Relaxed structures from a DFT study of Rh on Ga's site in GaN (P63mc)

They can include metastable forms and reference structures, such as a clean host or a free molecule. Learned potentials proposed many of the starting structures, and made any amorphous part.

A periodic cell (Ga77N78Rh, charge +1, net moment 1 μB), relaxed in HSE06:
156
Lattice="11.1438 -2.7574 5.1846 -1.592 -8.2721 10.3692 6.3679 -5.5148 -10.3692" pbc="T T T"
N 7.965 -6.454 -8.41
Ga 6.369 -7.364 -7.768
N 6.369 -7.354 -5.82
N 9.557 -7.356 -5.82
N 12.75 -7.351 -5.824
N 4.783 -4.592 -5.845
Ga 6.371 -9.191 -5.185
Ga 4.776 -6.433 -5.19
Ga 7.962 -6.436 -5.188
Ga 11.144 -6.434 -5.183
N 6.368 -9.188 -3.226
N 9.548 -9.195 -3.228
N 12.736 -9.191 -3.231
N 15.924 -9.196 -3.231
N 4.775 -6.433 -3.237
N 7.961 -6.432 -3.236
N 11.143 -6.436 -3.232
N 3.186 -3.685 -3.239
N 6.368 -3.678 -3.238
Ga 4.765 -10.08 -2.619
Ga 7.958 -10.113 -2.593
Ga 11.143 -10.111 -2.593
Ga 14.323 -10.113 -2.592
Ga 9.55 -7.354 -2.595
Ga 12.73 -7.355 -2.592
Ga 15.902 -7.364 -2.607
Ga 6.368 -7.345 -2.599
Ga 4.778 -4.597 -2.595
Ga 7.959 -4.595 -2.595
N 6.414 -12.962 -0.634
N 7.944 -10.121 -0.635
N 11.139 -10.112 -0.64
N 14.327 -10.106 -0.641
N 4.723 -10.014 -0.636
N 9.548 -7.357 -0.641
N 12.736 -7.354 -0.641
N 3.17 -7.324 -0.642
N 6.368 -7.345 -0.643
N 4.785 -4.6 -0.642
N 7.962 -4.594 -0.64
N 11.142 -4.599 -0.64
N 3.203 -1.864 -0.643
Rh 4.815 -11.926 -0.078
Ga 7.992 -11.951 0.013
Ga 11.148 -11.949 -0.002
Ga 14.323 -11.944 -0.008
Ga 6.385 -9.161 0.012
Ga 9.55 -9.193 -0.002
Ga 12.732 -9.191 -0.003
Ga 4.774 -6.43 0
Ga 7.964 -6.429 -0.001
Ga 11.142 -6.438 -0.003
Ga 14.328 -6.437 -0.006
Ga 3.193 -3.696 0
Ga 6.371 -3.678 -0.001
Ga 9.554 -3.68 -0.005
Ga 1.609 -0.998 0.018
N 4.787 -11.943 1.896
N 14.317 -11.939 1.949
N 12.729 -9.19 1.95
N 9.554 -14.71 1.954
N 7.964 -11.951 1.954
N 11.14 -11.948 1.952
N 3.17 -9.179 1.959
N 6.37 -9.186 1.954
N 9.546 -9.194 1.951
N 1.585 -6.432 1.957
N 4.775 -6.435 1.954
N 7.961 -6.432 1.953
N 11.141 -6.438 1.951
N 3.185 -3.684 1.955
N 6.37 -3.677 1.954
N 9.556 -3.677 1.957
Ga 6.393 -12.892 2.58
Ga 9.558 -12.873 2.595
Ga 12.73 -12.86 2.59
Ga 4.77 -10.076 2.58
Ga 7.961 -10.11 2.596
Ga 11.14 -10.109 2.591
Ga 14.321 -10.098 2.587
Ga 9.55 -7.356 2.591
Ga 12.735 -7.354 2.588
Ga 3.179 -7.339 2.599
Ga 6.369 -7.343 2.596
Ga 1.591 -4.596 2.596
Ga 4.779 -4.597 2.594
Ga 7.96 -4.596 2.59
Ga 11.146 -4.607 2.589
Ga 3.195 -1.852 2.599
Ga 6.369 -1.841 2.589
N 6.361 -12.868 4.527
N 9.546 -12.87 4.546
N 12.724 -12.855 4.546
N 1.592 -10.112 4.547
N 4.775 -10.115 4.527
N 7.956 -10.112 4.545
N 11.137 -10.107 4.546
N 6.369 -7.351 4.547
N 9.547 -7.356 4.545
N 12.734 -7.348 4.543
N 4.781 -4.593 4.548
N 7.967 -4.587 4.546
N 11.146 -4.61 4.545
N 14.339 -15.623 4.551
N 3.186 -7.351 4.55
N 1.593 -4.596 4.551
Ga 12.716 -14.675 5.197
Ga 4.776 -11.949 5.182
Ga 7.955 -11.949 5.182
Ga 11.126 -11.939 5.187
Ga 14.271 -11.894 5.203
Ga 3.183 -9.192 5.18
Ga 6.367 -9.191 5.181
Ga 9.545 -9.192 5.187
Ga 12.721 -9.178 5.186
Ga 1.594 -6.434 5.185
Ga 4.778 -6.432 5.186
Ga 7.96 -6.436 5.186
Ga 11.139 -6.45 5.187
Ga 3.186 -3.679 5.188
Ga 6.37 -3.676 5.187
Ga 9.567 -3.711 5.198
N 12.735 -14.701 7.137
N 7.956 -11.949 7.135
N 11.139 -11.948 7.141
N 3.187 -9.196 7.134
N 6.367 -9.193 7.135
N 9.548 -9.192 7.142
N 1.594 -6.439 7.145
N 4.777 -6.434 7.139
N 7.961 -6.434 7.139
N 11.141 -6.438 7.141
Ga 0.018 -7.378 7.749
Ga 9.547 -12.869 7.775
Ga 12.727 -12.862 7.784
Ga 1.6 -10.123 7.771
Ga 4.778 -10.113 7.775
Ga 7.958 -10.111 7.777
Ga 11.139 -10.109 7.781
Ga 3.191 -7.359 7.772
Ga 6.368 -7.355 7.773
Ga 9.55 -7.356 7.78
N 4.782 -10.112 9.73
N 7.964 -10.109 9.739
N 11.144 -10.112 9.74
N 3.188 -7.362 9.728
N 6.368 -7.354 9.729
N 9.552 -7.353 9.74
Ga 11.142 -11.957 10.363
Ga 3.19 -9.202 10.369
Ga 6.368 -9.19 10.364
Ga 9.556 -9.189 10.369
N 11.146 -11.965 12.319
N 6.37 -9.188 12.327
N 9.562 -9.185 12.354
Ga 7.958 -10.112 12.922

A periodic cell (Ga77N78Rh, net moment 2 μB), relaxed in HSE06:
156
Lattice="11.1438 -2.7574 5.1846 -1.592 -8.2721 10.3692 6.3679 -5.5148 -10.3692" pbc="T T T"
N 7.961 -6.446 -8.414
Ga 6.366 -7.356 -7.776
N 6.365 -7.353 -5.824
N 9.543 -7.354 -5.824
N 12.705 -7.355 -5.823
N 4.778 -4.596 -5.838
Ga 6.373 -9.189 -5.184
Ga 4.775 -6.434 -5.189
Ga 7.955 -6.432 -5.19
Ga 11.128 -6.434 -5.183
N 6.377 -9.185 -3.234
N 9.554 -9.19 -3.23
N 12.735 -9.192 -3.231
N 15.915 -9.203 -3.228
N 4.776 -6.434 -3.234
N 7.961 -6.429 -3.236
N 11.139 -6.432 -3.23
N 3.187 -3.682 -3.236
N 6.368 -3.678 -3.238
Ga 4.778 -10.081 -2.591
Ga 7.964 -10.109 -2.591
Ga 11.144 -10.111 -2.593
Ga 14.322 -10.116 -2.591
Ga 9.55 -7.351 -2.593
Ga 12.728 -7.354 -2.591
Ga 15.901 -7.364 -2.61
Ga 6.372 -7.347 -2.593
Ga 4.778 -4.597 -2.594
Ga 7.96 -4.593 -2.595
N 6.493 -12.937 -0.648
N 7.968 -10.107 -0.638
N 11.149 -10.109 -0.638
N 14.327 -10.11 -0.638
N 4.778 -9.969 -0.648
N 12.736 -7.352 -0.638
N 3.171 -7.326 -0.638
N 6.384 -7.328 -0.641
N 9.556 -7.35 -0.639
N 4.784 -4.599 -0.641
N 7.966 -4.587 -0.641
N 11.145 -4.595 -0.639
N 3.202 -1.862 -0.641
Rh 4.775 -11.952 -0.053
Ga 7.998 -11.945 0.004
Ga 11.16 -11.948 0.001
Ga 14.331 -11.947 0.001
Ga 6.391 -9.164 0.004
Ga 9.559 -9.188 0
Ga 12.737 -9.19 0.001
Ga 4.78 -6.435 -0.003
Ga 7.969 -6.422 0
Ga 11.146 -6.432 0
Ga 14.329 -6.435 -0.005
Ga 3.192 -3.689 -0.001
Ga 6.371 -3.677 0
Ga 1.608 -0.951 0.003
N 4.774 -11.952 1.937
N 9.549 -14.706 1.952
N 7.97 -11.946 1.956
N 11.147 -11.947 1.956
N 14.323 -11.942 1.952
N 3.176 -9.184 1.956
N 6.375 -9.186 1.955
N 9.554 -9.19 1.954
N 12.734 -9.189 1.954
N 1.587 -6.433 1.959
N 4.777 -6.436 1.953
N 7.962 -6.435 1.954
N 11.144 -6.434 1.954
N 3.185 -3.682 1.954
N 6.369 -3.677 1.955
N 9.551 -3.683 1.952
Ga 6.385 -12.878 2.573
Ga 9.558 -12.869 2.594
Ga 12.737 -12.866 2.595
Ga 4.775 -10.093 2.573
Ga 7.963 -10.109 2.594
Ga 11.144 -10.109 2.594
Ga 14.325 -10.104 2.594
Ga 9.553 -7.353 2.593
Ga 12.736 -7.351 2.592
Ga 3.182 -7.347 2.593
Ga 6.37 -7.35 2.594
Ga 1.592 -4.595 2.593
Ga 4.777 -4.598 2.593
Ga 7.958 -4.6 2.596
Ga 11.144 -4.597 2.594
Ga 3.187 -1.844 2.592
Ga 6.362 -1.839 2.593
N 14.204 -15.694 4.539
N 6.364 -12.866 4.531
N 9.548 -12.867 4.548
N 12.73 -12.864 4.549
N 1.593 -10.111 4.546
N 4.774 -10.116 4.531
N 7.959 -10.11 4.547
N 11.14 -10.108 4.548
N 3.184 -7.354 4.546
N 6.362 -7.362 4.547
N 9.55 -7.357 4.548
N 12.733 -7.347 4.547
N 1.593 -4.595 4.546
N 4.772 -4.599 4.546
N 7.943 -4.621 4.548
N 11.142 -4.599 4.548
Ga 12.698 -14.702 5.19
Ga 4.774 -11.95 5.177
Ga 7.957 -11.947 5.181
Ga 11.138 -11.945 5.187
Ga 14.308 -11.921 5.189
Ga 3.184 -9.193 5.18
Ga 6.365 -9.198 5.182
Ga 9.549 -9.192 5.188
Ga 12.727 -9.181 5.187
Ga 1.596 -6.432 5.184
Ga 4.776 -6.435 5.184
Ga 7.953 -6.448 5.188
Ga 11.141 -6.436 5.186
Ga 3.184 -3.677 5.185
Ga 6.364 -3.679 5.183
Ga 9.536 -3.708 5.19
N 12.723 -14.703 7.141
N 7.959 -11.946 7.137
N 11.141 -11.946 7.142
N 3.186 -9.193 7.135
N 6.367 -9.195 7.138
N 9.551 -9.192 7.143
N 1.602 -6.431 7.136
N 4.78 -6.434 7.137
N 7.961 -6.44 7.143
N 11.141 -6.437 7.142
Ga 9.55 -12.867 7.776
Ga 12.732 -12.866 7.778
Ga 1.597 -10.117 7.776
Ga 4.776 -10.113 7.776
Ga 7.961 -10.11 7.781
Ga 11.141 -10.109 7.785
Ga 0.026 -7.367 7.778
Ga 3.192 -7.354 7.777
Ga 6.368 -7.356 7.777
Ga 9.552 -7.356 7.785
N 4.781 -10.113 9.729
N 7.967 -10.106 9.74
N 11.142 -10.108 9.743
N 3.216 -7.355 9.729
N 6.378 -7.354 9.73
N 9.556 -7.356 9.743
Ga 11.145 -11.952 10.369
Ga 7.964 -11.947 10.369
Ga 3.188 -9.194 10.366
Ga 6.368 -9.19 10.368
Ga 9.554 -9.19 10.392
N 11.147 -11.958 12.321
N 6.36 -9.188 12.321
N 9.553 -9.191 12.373
Ga 7.936 -10.123 12.964
